Relaxed point defects in AlN (Fm-3m)

Each is one defect in a periodic cell, named by the atoms that it adds and removes. Nearby atoms may have rearranged, and its site needn't be the most stable one. Unless it was free, the lattice is the bulk crystal's, which may come from another functional.

One interstitial H atom (Al27HN27, net moment 1 μB), relaxed in r2SCAN with the lattice free:
55
Lattice="0 -6.0754 -6.0756 -6.0753 -6.0754 0 -12.1506 -12.1508 -12.1511" pbc="T T T"
Al -16.2 -20.25 -16.198
Al -14.174 -18.223 -16.198
Al -16.182 -18.242 -14.189
N -14.174 -18.226 -14.173
N -12.148 -16.2 -14.172
N -10.122 -14.174 -14.173
Al -16.182 -16.183 -12.131
N -14.174 -16.199 -12.146
Al -12.149 -16.199 -12.147
Al -14.173 -14.174 -12.149
N -12.149 -14.174 -12.146
Al -10.117 -14.178 -12.141
Al -12.165 -12.166 -12.131
N -10.073 -12.199 -12.097
Al -8.095 -12.156 -12.141
N -14.173 -14.174 -10.122
Al -12.147 -14.175 -10.122
N -10.125 -14.174 -10.122
N -12.149 -12.15 -10.122
Al -10.117 -12.156 -10.119
N -8.098 -12.148 -10.122
N -10.122 -10.123 -10.122
Al -8.098 -10.126 -10.122
N -6.074 -10.123 -10.122
Al -10.117 -14.171 -8.103
Al -12.149 -12.15 -8.098
Al -8.101 -12.156 -8.103
N -10.124 -12.149 -8.096
Al -10.123 -10.123 -8.098
N -8.098 -10.123 -8.098
Al -6.09 -10.107 -8.114
Al -8.098 -8.099 -8.095
N -6.074 -8.099 -8.098
N -10.124 -10.125 -6.073
Al -8.101 -10.118 -6.066
N -8.098 -8.099 -6.073
Al -6.079 -8.096 -6.065
N -4.047 -8.1 -6.071
N -6.072 -6.073 -6.072
Al -4.047 -6.075 -6.071
N -2.022 -6.075 -6.071
N -6.123 -10.074 -6.022
Al -10.117 -10.118 -4.05
Al -6.079 -10.118 -4.044
Al -8.098 -8.099 -4.047
N -6.071 -8.099 -4.047
Al -6.079 -6.08 -4.05
N -4.047 -6.075 -4.046
N -2.023 -4.051 -4.047
N -6.123 -6.124 -2.072
N -3.998 -3.999 -2.072
Al -6.08 -8.102 -2.028
Al -2.02 -4.042 -2.028
N -2.023 -2.024 -2.02
H -5.061 -5.062 -1.009
